Relaxed structures from a DFT study of these cases:
- bis(ethylcyclopentadienyl)ruthenium adsorbed on a full inhibitor layer of butanethiol (bound by BuSH → C4H9S* + ½ H2; 6.1 per nm²) on bare Co(0001)
- the reaction Ru(EtCp)2 → C14H17Ru* + H* (by C-H scission; Ru(EtCp)2 = bis(ethylcyclopentadienyl)ruthenium) at a full inhibitor layer of butanethiol (bound by BuSH → C4H9S* + ½ H2; 6.1 per nm²) on bare Co(0001)
- the reaction Ru(EtCp)2 → Ru(EtCp)* + EtCp* (Ru(EtCp)2 = bis(ethylcyclopentadienyl)ruthenium) at a full inhibitor layer of butanethiol (bound by BuSH → C4H9S* + ½ H2; 6.1 per nm²) on bare Co(0001)
- the reaction [C4H9S]* + Ru(EtCp)2 → EtCp* + [C4H9S]Ru(EtCp) (Ru(EtCp)2 = bis(ethylcyclopentadienyl)ruthenium) at a full inhibitor layer of butanethiol (bound by BuSH → C4H9S* + ½ H2; 6.1 per nm²) on bare Co(0001)
- bis(ethylcyclopentadienyl)ruthenium adsorbed on a full inhibitor layer of butanethiol (bound by BuSH → C4H9S* + ½ H2; 6.1 per nm²), less one molecule per cell, on bare Co(0001)
- the reaction Ru(EtCp)2 → C14H17Ru* + H* (by C-H scission; Ru(EtCp)2 = bis(ethylcyclopentadienyl)ruthenium) at a full inhibitor layer of butanethiol (bound by BuSH → C4H9S* + ½ H2; 6.1 per nm²), less one molecule per cell, on bare Co(0001)
- the reaction [C4H9S]* + Ru(EtCp)2 → EtCp* + [C4H9S]Ru(EtCp) (Ru(EtCp)2 = bis(ethylcyclopentadienyl)ruthenium) at a full inhibitor layer of butanethiol (bound by BuSH → C4H9S* + ½ H2; 6.1 per nm²), less one molecule per cell, on bare Co(0001)
- the reaction Ru(EtCp)2 → Ru(EtCp)* + EtCp* (Ru(EtCp)2 = bis(ethylcyclopentadienyl)ruthenium) at a full inhibitor layer of butanethiol (bound by BuSH → C4H9S* + ½ H2; 6.1 per nm²), less one molecule per cell, on bare Co(0001)

They can include metastable forms and reference structures, such as a clean host or a free molecule. Learned potentials proposed many of the starting structures, and made any amorphous part.

A slab (C50Co112H99RuS9, net moment 200.5 μB), relaxed in r2SCAN+rVV10 with the first 56 atoms held:
271
Lattice="13.0347 0 0 -6.5174 11.2884 0 0 0 35" pbc="T T F"
Co 3.724 0.537 6
Co 10.242 0.537 6
Co -0.466 1.344 6
Co 6.052 1.344 6
Co 1.862 2.15 6
Co 8.38 2.15 6
Co 4.19 2.957 6
Co 10.707 2.957 6
Co 0 3.763 6
Co 6.517 3.763 6
Co 2.328 4.569 6
Co 8.845 4.569 6
Co -1.862 5.375 6
Co 4.655 5.375 6
Co 0.465 6.182 6
Co 6.983 6.182 6
Co -3.724 6.988 6
Co 2.793 6.988 6
Co -1.397 7.794 6
Co 5.121 7.794 6
Co 0.931 8.601 6
Co 7.448 8.601 6
Co -3.259 9.407 6
Co 3.259 9.407 6
Co -0.931 10.213 6
Co 5.586 10.213 6
Co -5.121 11.02 6
Co 1.397 11.02 6
Co 5.121 0.269 8.001
Co 11.638 0.269 8.001
Co 0.931 1.075 8.001
Co 7.448 1.075 8.001
Co 3.259 1.881 8.001
Co 9.776 1.881 8.001
Co -0.931 2.688 8.001
Co 5.586 2.688 8.001
Co 1.397 3.494 8.001
Co 7.914 3.494 8.001
Co 3.724 4.3 8.001
Co 10.242 4.3 8.001
Co -0.465 5.107 8.001
Co 6.052 5.107 8.001
Co 1.862 5.913 8.001
Co 8.38 5.913 8.001
Co -2.328 6.719 8.001
Co 4.19 6.719 8.001
Co 0 7.526 8.001
Co 6.517 7.526 8.001
Co -4.19 8.332 8.001
Co 2.328 8.332 8.001
Co -1.862 9.138 8.001
Co 4.655 9.138 8.001
Co 0.466 9.945 8.001
Co 6.983 9.945 8.001
Co -3.724 10.751 8.001
Co 2.793 10.751 8.001
Co 10.731 2.952 10.048
Co 6.531 3.768 10.046
Co 8.84 4.584 10.048
Co 5.122 7.801 10.043
Co 3.735 0.548 10.089
Co 10.253 0.532 10.064
Co -0.455 1.341 10.093
Co 6.062 1.351 10.054
Co 1.88 2.15 10.065
Co 8.408 2.166 10.065
Co 4.194 2.975 10.073
Co 0.002 3.773 10.057
Co 2.329 4.577 10.078
Co -1.867 5.388 10.074
Co 4.663 5.384 10.059
Co 0.47 6.192 10.063
Co 6.987 6.198 10.076
Co -3.724 7.001 10.055
Co 2.784 6.999 10.068
Co -1.405 7.809 10.074
Co 0.916 8.603 10.064
Co 7.445 8.607 10.069
Co -3.258 9.403 10.066
Co 3.259 9.412 10.072
Co -0.929 10.233 10.062
Co 5.6 10.203 10.069
Co -5.115 11.023 10.067
Co 1.412 11.017 10.062
Co 7.47 1.08 11.935
Co 10.219 4.288 11.944
Co 5.174 0.291 12.036
Co 11.614 0.255 12.03
Co 1.001 1.072 12.022
Co 3.29 1.915 12.047
Co 9.833 1.884 12.027
Co -0.93 2.696 12.024
Co 5.609 2.685 11.996
Co 1.382 3.474 12.002
Co 7.934 3.498 12.03
Co 3.738 4.32 12.014
Co -0.44 5.105 11.998
Co 6.06 5.062 11.973
Co 1.848 5.92 12.031
Co 8.404 5.934 12.019
Co -2.37 6.734 12.015
Co 4.168 6.72 11.998
Co -0.06 7.506 12.039
Co 6.492 7.53 12.022
Co -4.236 8.348 12.021
Co 2.287 8.325 11.984
Co 4.618 9.097 12.003
Co -1.81 9.213 12.024
Co 0.475 9.923 12.022
Co 7.008 9.989 12.028
Co -3.712 10.759 12.004
Co 2.784 10.766 12.042
S 4.689 1.692 13.81
S 0.424 2.359 13.772
S 3.191 5.734 13.799
S 7.056 6.243 13.77
S -1.079 6.32 13.778
S -3.218 9.26 13.801
S 1.768 9.863 13.833
S 5.635 9.874 13.812
S 8.845 2.601 13.878
H 2.952 0.131 14.885
H 10.834 3.593 14.868
H 5.033 3.766 14.996
H 3.985 11.163 15.013
H 7.674 0.513 15.118
H 12.109 0.63 15.105
H 6.44 2.69 15.121
H 2.22 3.302 15.073
C 9.773 3.607 15.132
H 0.779 4.335 15.087
H 9.41 4.637 15.065
H 4.721 7.011 15.147
H 3.131 7.79 15.053
H -0.742 8.288 15.115
H -4.925 10.299 15.114
C -3.836 10.391 15.133
H -0.152 10.6 15.111
C 5.351 2.74 15.2
C 1.135 3.307 15.197
C 3.645 6.84 15.223
H 8.769 7.05 15.239
C -0.434 7.248 15.246
H 0.657 7.188 15.204
C 0.925 10.74 15.241
C 5.047 10.974 15.185
C 7.682 7.004 15.338
H 7.286 8.024 15.349
H -2.143 10.077 16.413
H 1.048 1.629 16.529
H 9.903 1.962 16.498
C 4.841 2.213 16.527
H -0.404 2.614 16.514
C 0.691 2.666 16.497
C 9.506 2.984 16.493
H 7.656 5.204 16.519
H -0.762 5.561 16.526
H 2.172 5.962 16.512
C 3.245 6.181 16.529
C -1.011 6.628 16.505
H -2.106 6.681 16.461
H 4.751 9.327 16.532
C -3.232 9.942 16.451
H 6.376 9.975 16.539
C 5.318 10.264 16.502
H 5.077 1.146 16.605
H 3.748 2.287 16.551
H 8.422 2.885 16.629
H 3.745 5.208 16.612
H 6.154 6.098 16.552
C 7.242 6.218 16.558
H -3.4 8.866 16.581
H 1.198 9.125 16.625
C 1.433 10.192 16.56
H 2.526 10.263 16.584
H 2.947 0.461 17.577
H -1.869 3.866 17.551
H 10.447 0.074 17.731
H 7.619 0.695 17.705
H 12.051 0.768 17.67
C 5.432 2.945 17.73
H 6.525 2.874 17.694
C 1.183 3.416 17.73
H 2.273 3.52 17.686
C 10.082 3.765 17.669
H 5.202 4.014 17.664
H 0.788 4.437 17.717
H 9.686 4.786 17.658
H 3.047 7.99 17.684
H -4.887 10.598 17.657
C -3.794 10.681 17.659
H -0.245 10.864 17.724
C 4.995 11.107 17.731
C 7.674 6.909 17.849
C 3.571 7.03 17.755
H 8.764 7.032 17.841
C -0.515 7.295 17.784
H 0.58 7.268 17.805
H 4.64 7.27 17.758
H -0.793 8.355 17.769
C 0.849 10.918 17.768
H 7.258 7.925 17.871
C 0.782 2.722 19.025
C 9.771 3.101 19.005
C -1.065 6.636 19.043
C -3.237 10.128 18.96
H -2.143 10.179 18.968
C 5.354 10.398 19.031
H 1.173 1.7 19.05
H 10.217 2.103 19.06
C 4.929 2.386 19.056
H 3.84 2.46 19.132
H -0.305 2.658 19.122
H 8.692 2.982 19.142
H 7.673 5.137 19.098
H -0.792 5.578 19.088
H 2.126 6.126 19.104
C 7.253 6.146 19.097
C 3.198 6.336 19.06
H -2.158 6.69 19.067
H -3.515 9.077 19.085
H 4.819 9.448 19.126
H 6.425 10.176 19.069
C 1.335 10.345 19.094
H 5.19 1.328 19.154
H 3.721 5.38 19.162
H 6.166 6.051 19.151
H 1.043 9.297 19.202
H 2.425 10.391 19.167
H 10.152 3.686 19.845
H -3.592 10.668 19.838
H 5.358 2.919 19.907
H 1.163 3.254 19.9
H 3.452 6.95 19.927
H -0.684 7.118 19.946
H 0.925 10.892 19.945
H 5.116 11.007 19.907
H 7.591 6.648 20.007
H -2.096 8.727 20.995
H 1.674 0.741 21.134
H 7.353 9.475 21.313
H -2.98 6.549 21.438
H -1.273 11.259 21.395
H 2.675 2.805 21.761
C 1.518 0.19 22.048
C -1.932 9.191 21.954
C -5.447 10.124 22.143
C -1.497 10.536 22.165
C -3.449 6.561 22.424
H 8.675 7.16 22.353
H 4.01 2.125 22.685
H 9.31 5.534 22.669
C 3.104 2.728 22.762
Ru -3.469 10.286 23.046
H 3.378 3.735 23.081
C -2.124 8.566 23.227
C 1.715 0.7 23.371
H -1.601 6.535 23.526
C -2.514 7.143 23.477
C -5.536 9.787 23.528
C -1.409 10.751 23.574
C 2.123 2.092 23.74
H 1.222 2.716 23.807
H 7.182 8.838 23.933
H 5.416 0.375 24.062
C -1.801 9.541 24.226
C -5.138 10.934 24.282
H -2.978 7.076 24.465
H 2.557 2.075 24.744
H -1.843 9.379 25.293
H -5.096 11.002 25.359

A slab (C50Co112H99RuS9, net moment 200.5 μB), relaxed in r2SCAN+rVV10 with the first 56 atoms held:
271
Lattice="13.0347 0 0 -6.5174 11.2884 0 0 0 35" pbc="T T F"
Co 3.724 0.537 6
Co 10.242 0.537 6
Co -0.466 1.344 6
Co 6.052 1.344 6
Co 1.862 2.15 6
Co 8.38 2.15 6
Co 4.19 2.957 6
Co 10.707 2.957 6
Co 0 3.763 6
Co 6.517 3.763 6
Co 2.328 4.569 6
Co 8.845 4.569 6
Co -1.862 5.375 6
Co 4.655 5.375 6
Co 0.465 6.182 6
Co 6.983 6.182 6
Co -3.724 6.988 6
Co 2.793 6.988 6
Co -1.397 7.794 6
Co 5.121 7.794 6
Co 0.931 8.601 6
Co 7.448 8.601 6
Co -3.259 9.407 6
Co 3.259 9.407 6
Co -0.931 10.213 6
Co 5.586 10.213 6
Co -5.121 11.02 6
Co 1.397 11.02 6
Co 5.121 0.269 8.001
Co 11.638 0.269 8.001
Co 0.931 1.075 8.001
Co 7.448 1.075 8.001
Co 3.259 1.881 8.001
Co 9.776 1.881 8.001
Co -0.931 2.688 8.001
Co 5.586 2.688 8.001
Co 1.397 3.494 8.001
Co 7.914 3.494 8.001
Co 3.724 4.3 8.001
Co 10.242 4.3 8.001
Co -0.465 5.107 8.001
Co 6.052 5.107 8.001
Co 1.862 5.913 8.001
Co 8.38 5.913 8.001
Co -2.328 6.719 8.001
Co 4.19 6.719 8.001
Co 0 7.526 8.001
Co 6.517 7.526 8.001
Co -4.19 8.332 8.001
Co 2.328 8.332 8.001
Co -1.862 9.138 8.001
Co 4.655 9.138 8.001
Co 0.466 9.945 8.001
Co 6.983 9.945 8.001
Co -3.724 10.751 8.001
Co 2.793 10.751 8.001
Co 10.731 2.951 10.049
Co 6.532 3.767 10.044
Co 8.841 4.584 10.046
Co 5.122 7.8 10.041
Co 3.733 0.547 10.09
Co 10.253 0.531 10.064
Co -0.455 1.341 10.092
Co 6.061 1.349 10.053
Co 1.879 2.15 10.065
Co 8.408 2.166 10.064
Co 4.194 2.974 10.073
Co 0.002 3.771 10.057
Co 2.329 4.576 10.077
Co -1.867 5.388 10.073
Co 4.663 5.383 10.058
Co 0.471 6.191 10.061
Co 6.986 6.196 10.072
Co -3.724 7.004 10.054
Co 2.785 6.998 10.069
Co -1.405 7.81 10.075
Co 0.916 8.601 10.063
Co 7.448 8.606 10.069
Co -3.258 9.403 10.073
Co 3.258 9.412 10.073
Co -0.93 10.231 10.066
Co 5.601 10.202 10.067
Co -5.112 11.024 10.066
Co 1.412 11.015 10.061
Co 7.469 1.08 11.933
Co 10.22 4.288 11.943
Co 5.173 0.29 12.035
Co 11.614 0.256 12.027
Co 1 1.073 12.023
Co 3.287 1.915 12.049
Co 9.834 1.883 12.026
Co -0.931 2.696 12.027
Co 5.609 2.684 11.993
Co 1.382 3.474 12.005
Co 7.936 3.498 12.029
Co 3.737 4.319 12.013
Co -0.439 5.105 11.996
Co 6.063 5.059 11.971
Co 1.849 5.92 12.03
Co 8.407 5.935 12.013
Co -2.369 6.734 12.015
Co 4.168 6.719 11.999
Co -0.06 7.505 12.035
Co 6.493 7.531 12.013
Co -4.232 8.35 12.033
Co 2.286 8.325 11.985
Co 4.617 9.096 12
Co -1.813 9.213 12.035
Co 0.477 9.922 12.02
Co 7.011 9.989 12.024
Co -3.71 10.758 12.013
Co 2.786 10.766 12.044
S 4.683 1.699 13.807
S 0.422 2.366 13.776
S 3.186 5.738 13.8
S 7.05 6.237 13.752
S -1.086 6.303 13.779
S -3.22 9.264 13.833
S 5.653 9.844 13.804
S 1.765 9.872 13.837
S 8.835 2.588 13.875
H 10.829 3.565 14.87
H 3.025 0.118 14.962
H 4.997 3.787 14.973
H 3.097 7.795 15.048
H 4.046 11.207 14.988
H 7.572 0.525 15.071
H 12.212 0.57 15.131
H 6.414 2.728 15.121
H 2.182 3.372 15.08
C 9.769 3.581 15.136
H 0.696 4.34 15.107
H 9.411 4.612 15.08
H -0.677 8.303 15.052
H -4.936 10.377 15.084
H -0.185 10.541 15.109
C 5.323 2.766 15.19
C 1.098 3.328 15.209
C 3.62 6.85 15.224
H 4.695 7.035 15.151
H 8.777 6.989 15.235
H 0.669 7.148 15.197
C -0.419 7.256 15.22
C -3.845 10.394 15.169
C 0.884 10.744 15.224
C 5.091 10.949 15.179
C 7.688 6.959 15.328
H 7.312 7.986 15.353
H -2.129 6.827 16.433
H 1.106 1.65 16.541
H 9.883 1.912 16.469
H 3.717 2.333 16.548
C 4.81 2.251 16.521
H -0.4 2.548 16.526
C 0.69 2.664 16.509
C 9.502 2.94 16.487
H 7.616 5.135 16.468
H -0.857 5.627 16.545
H 2.154 5.972 16.523
H 6.136 6.067 16.516
C 3.227 6.194 16.533
C 7.228 6.159 16.528
C -1.04 6.707 16.49
H 4.629 9.32 16.498
H 6.31 9.807 16.528
C -3.36 9.886 16.518
H -2.263 9.913 16.541
C 5.285 10.196 16.486
H 5.039 1.182 16.606
H 8.418 2.854 16.631
H 3.73 5.224 16.617
H -3.642 8.834 16.637
H 1.295 9.182 16.633
C 1.43 10.266 16.554
H 2.51 10.441 16.582
H -1.851 3.778 17.543
H 2.954 0.436 17.624
H 5.183 4.058 17.638
H -5.007 10.735 17.616
H 10.52 0.143 17.693
H 12.193 0.649 17.687
H 7.421 0.748 17.657
H 6.506 2.921 17.661
C 5.413 2.99 17.712
C 1.139 3.442 17.743
H 2.223 3.594 17.704
C 10.101 3.683 17.674
H 0.698 4.446 17.719
H 9.713 4.708 17.701
H 4.622 7.308 17.741
H 3.017 7.997 17.693
H -0.719 8.455 17.7
C -3.914 10.69 17.692
H -0.31 10.774 17.71
C 0.771 10.952 17.746
C 5.03 11.054 17.719
C 7.67 6.809 17.834
H 8.764 6.887 17.846
C 3.558 7.046 17.756
H 0.572 7.273 17.799
C -0.519 7.379 17.755
H 7.295 7.84 17.867
H 10.194 1.956 18.984
C 4.928 2.445 19.048
C 0.761 2.746 19.045
C 9.804 2.977 18.991
C -1.146 6.804 19.016
H -2.23 6.942 19.005
C -3.521 10.097 19.039
C 5.266 10.295 19.018
H 1.201 1.745 19.094
H 3.84 2.527 19.138
H -0.323 2.633 19.133
H 7.56 5.017 19.052
H -0.956 5.73 19.1
H 6.103 6.006 19.096
C 7.195 6.049 19.062
H 2.146 6.135 19.138
C 3.217 6.347 19.067
H 4.624 9.413 19.083
H -2.433 10.025 19.134
H 6.303 9.955 19.09
C 1.324 10.469 19.081
H 5.187 1.388 19.155
H 8.727 2.913 19.172
H 3.742 5.391 19.152
H -3.928 9.088 19.154
H 1.186 9.39 19.195
H 2.394 10.674 19.16
H 10.256 3.496 19.837
H 5.372 2.985 19.888
H 1.109 3.308 19.915
H 3.494 6.958 19.931
H -0.766 7.281 19.922
H -3.889 10.704 19.87
H 5.063 10.921 19.891
H 0.828 10.959 19.922
H 7.542 6.511 19.989
H 9.512 5.395 20.663
H 6.27 8.219 20.981
H -3.222 7.995 21.308
H -1.217 3.271 21.592
H 5.954 5.609 21.567
C -3.264 5.779 21.637
H 6.792 10.552 21.636
C -3.112 7.157 21.98
C 6.135 8.523 22.023
H 9.353 3.084 22.132
H 5.077 8.8 22.12
H -4.973 9.476 22.243
C 7.005 9.736 22.327
C 6.247 5.967 22.543
H 11.478 1.855 22.593
C -1.569 2.947 22.574
C 10.022 4.984 22.802
C 10.063 3.491 22.859
C 6.406 7.344 22.906
Ru 8.313 6.293 23.171
H -0.854 3.309 23.315
H 6.833 10.107 23.34
C -2.763 7.225 23.364
H 6.486 4.078 23.724
C 6.525 5.156 23.685
H 9.73 3.154 23.844
C -2.7 5.889 23.867
H -2.576 8.126 23.929
C 6.783 7.371 24.288
C 6.858 6.027 24.767
H -2.458 5.604 24.881
H 6.98 8.256 24.873
H 7.117 5.724 25.77

A slab (C46Co112H90RuS8, net moment 200.5 μB), relaxed in r2SCAN+rVV10 with the first 56 atoms held:
257
Lattice="13.0347 0 0 -6.5174 11.2884 0 0 0 35" pbc="T T F"
Co 3.724 0.537 6
Co 10.242 0.537 6
Co -0.466 1.344 6
Co 6.052 1.344 6
Co 1.862 2.15 6
Co 8.38 2.15 6
Co 4.19 2.957 6
Co 10.707 2.957 6
Co 0 3.763 6
Co 6.517 3.763 6
Co 2.328 4.569 6
Co 8.845 4.569 6
Co -1.862 5.375 6
Co 4.655 5.375 6
Co 0.465 6.182 6
Co 6.983 6.182 6
Co -3.724 6.988 6
Co 2.793 6.988 6
Co -1.397 7.794 6
Co 5.121 7.794 6
Co 0.931 8.601 6
Co 7.448 8.601 6
Co -3.259 9.407 6
Co 3.259 9.407 6
Co -0.931 10.213 6
Co 5.586 10.213 6
Co -5.121 11.02 6
Co 1.397 11.02 6
Co 5.121 0.269 8.001
Co 11.638 0.269 8.001
Co 0.931 1.075 8.001
Co 7.448 1.075 8.001
Co 3.259 1.881 8.001
Co 9.776 1.881 8.001
Co -0.931 2.688 8.001
Co 5.586 2.688 8.001
Co 1.397 3.494 8.001
Co 7.914 3.494 8.001
Co 3.724 4.3 8.001
Co 10.242 4.3 8.001
Co -0.465 5.107 8.001
Co 6.052 5.107 8.001
Co 1.862 5.913 8.001
Co 8.38 5.913 8.001
Co -2.328 6.719 8.001
Co 4.19 6.719 8.001
Co 0 7.526 8.001
Co 6.517 7.526 8.001
Co -4.19 8.332 8.001
Co 2.328 8.332 8.001
Co -1.862 9.138 8.001
Co 4.655 9.138 8.001
Co 0.466 9.945 8.001
Co 6.983 9.945 8.001
Co -3.724 10.751 8.001
Co 2.793 10.751 8.001
Co 10.26 0.546 10.048
Co 10.721 2.958 10.045
Co 6.529 3.781 10.049
Co 2.321 4.58 10.049
Co 0.937 8.598 10.049
Co 3.27 9.404 10.046
Co 1.412 11.036 10.038
Co 3.737 0.552 10.084
Co -0.455 1.35 10.083
Co 6.07 1.355 10.069
Co 1.876 2.155 10.061
Co 8.394 2.169 10.076
Co 4.196 2.967 10.057
Co -0.005 3.779 10.057
Co 8.838 4.585 10.052
Co -1.862 5.396 10.06
Co 4.672 5.39 10.059
Co 0.468 6.201 10.092
Co 7.001 6.188 10.073
Co -3.709 7.006 10.068
Co 2.806 6.98 10.073
Co -1.389 7.813 10.096
Co 5.128 7.799 10.07
Co 7.456 8.605 10.07
Co -3.243 9.404 10.082
Co -0.93 10.231 10.072
Co 5.597 10.205 10.073
Co -5.114 11.025 10.059
Co 3.716 4.31 11.937
Co 10.226 4.301 11.93
Co 0.504 9.949 11.946
Co 2.792 10.74 11.939
Co 5.177 0.296 12.039
Co 11.615 0.275 12.02
Co 0.989 1.078 12.011
Co 7.476 1.056 11.988
Co 3.276 1.912 12.044
Co 9.827 1.879 12.024
Co -0.952 2.695 12.026
Co 5.593 2.708 11.992
Co 1.373 3.49 11.998
Co 7.922 3.5 12.021
Co -0.476 5.1 12.011
Co 6.033 5.09 12.023
Co 1.854 5.875 12.038
Co 8.443 5.959 12.027
Co -2.303 6.713 12.045
Co 4.205 6.733 12.034
Co 6.51 7.521 12.002
Co -4.217 8.348 12.025
Co 2.31 8.325 11.983
Co 4.603 9.12 12.024
Co 7.003 9.977 12.015
Co -3.72 10.775 11.997
Co 0 7.588 12.062
Co -1.811 9.221 12.073
S 4.635 1.723 13.811
S 8.602 2.332 13.824
S 0.415 2.38 13.763
S 7.164 5.792 13.831
S -0.839 6.462 13.786
S -3.323 9.372 13.801
S 5.484 10.085 13.795
S 3.067 6.247 13.881
H 2.778 0.211 14.893
H 4.547 3.857 14.931
H 7.369 7.975 14.878
H 3.119 8.434 14.939
H 6.178 3.167 14.982
H 9.356 4.308 14.979
H 5.714 7.338 15.006
H 1.493 7.714 15
H 3.612 11.076 14.965
H 11.58 0.813 15.061
C 5.119 2.945 15.128
H 10.542 2.982 15.1
H 2.206 3.198 15.138
H 0.862 4.357 15.066
C 6.774 7.088 15.102
C 2.56 7.516 15.139
H -5.066 10.342 15.115
C -3.98 10.466 15.15
C 9.483 3.241 15.183
C 1.12 3.304 15.206
H -2.786 6.651 15.208
C 4.689 11.078 15.153
C -1.732 6.908 15.343
H -1.652 7.994 15.4
H 0.767 1.646 16.52
H 3.787 2.006 16.515
C 4.823 2.364 16.496
C 0.562 2.723 16.491
H -0.529 2.826 16.487
C 8.885 2.841 16.519
H 7.821 3.099 16.523
H -1.303 5.157 16.517
H 8.162 6.202 16.479
H -0.036 6.374 16.549
C 7.106 6.499 16.463
C 2.873 6.928 16.504
H 4.696 9.422 16.518
C -3.391 10.06 16.488
H -2.307 10.23 16.479
H 6.157 10.38 16.537
C 5.066 10.452 16.482
H 8.936 1.751 16.627
H 6.528 5.579 16.601
H 2.411 5.934 16.575
C -1.123 6.237 16.557
H 3.954 6.753 16.578
H -3.536 8.984 16.644
H 5.456 1.484 16.667
H 4.376 4.244 17.446
H 2.631 0.61 17.494
H 7.428 8.359 17.504
H 11.393 0.986 17.603
C 5.018 3.372 17.624
H 6.046 3.748 17.608
H 9.524 4.595 17.587
C 6.83 7.449 17.624
H 5.784 7.77 17.591
H 2.829 8.781 17.62
H -5.109 10.656 17.627
C -4.027 10.824 17.645
H 10.634 3.247 17.707
C 1.134 3.388 17.738
H 2.228 3.367 17.688
C 9.57 3.507 17.706
H 0.853 4.446 17.746
C 2.415 7.769 17.689
H 1.326 7.892 17.66
H 3.464 11.236 17.699
C 4.561 11.23 17.694
H -2.794 6.759 17.811
C -1.7 6.82 17.846
H -1.462 7.89 17.884
H 0.333 10.939 18.822
H 0.972 1.668 19.05
H 3.71 2.353 19.023
C 0.663 2.716 19.022
C 4.722 2.766 18.988
C 8.945 3.109 19.037
H 8.162 6.476 19.04
C 7.121 6.804 18.974
C 2.832 7.127 19.007
C -3.465 10.422 19
C 5.083 10.649 19.003
H 6.173 10.562 18.982
H -0.429 2.733 19.097
H 7.891 3.398 19.075
H -1.375 5.055 19.063
H 6.49 5.923 19.125
C -1.18 6.13 19.099
H 2.444 6.106 19.081
H 3.922 7.063 19.08
H -2.407 10.683 19.082
H 5.415 1.95 19.212
H 8.99 2.026 19.184
H -0.102 6.271 19.206
H -3.561 9.343 19.159
H 4.673 9.653 19.189
C 0.605 10.37 19.699
H 4.804 3.506 19.788
H 6.934 7.495 19.799
H -3.989 10.924 19.818
H 1.067 3.21 19.908
H 9.451 3.585 19.88
H 2.464 7.691 19.863
H 4.824 11.283 19.853
H -1.654 6.524 20.001
H -1.136 8.988 19.977
H 2.601 11.215 20.248
C -0.171 9.337 20.307
C 1.809 10.514 20.455
H 4.166 1.165 21.261
H 6.474 2.563 21.408
C 0.559 8.844 21.43
C 1.789 9.569 21.534
Ru 0.109 10.951 21.749
C 4.945 1.032 21.997
C 6.164 1.772 22.074
H 0.247 8.044 22.085
H 3.556 8.536 22.07
H 4.182 10.968 22.072
C 2.883 9.283 22.513
C 3.695 10.502 22.93
C 4.94 0.082 23.063
C 6.904 1.277 23.189
H -2.365 10.661 23.267
H 2.444 8.808 23.396
H 3.051 11.251 23.393
H 7.866 1.639 23.52
H 4.475 10.225 23.641
C 6.156 0.227 23.81
H -0.236 8.776 24.329
C 0.03 10.793 25.061
H 1.122 10.759 25.116
H -1.631 9.4 25.208
C -0.54 9.386 25.181
H 6.22 0.101 25.922
H -0.194 8.903 26.096
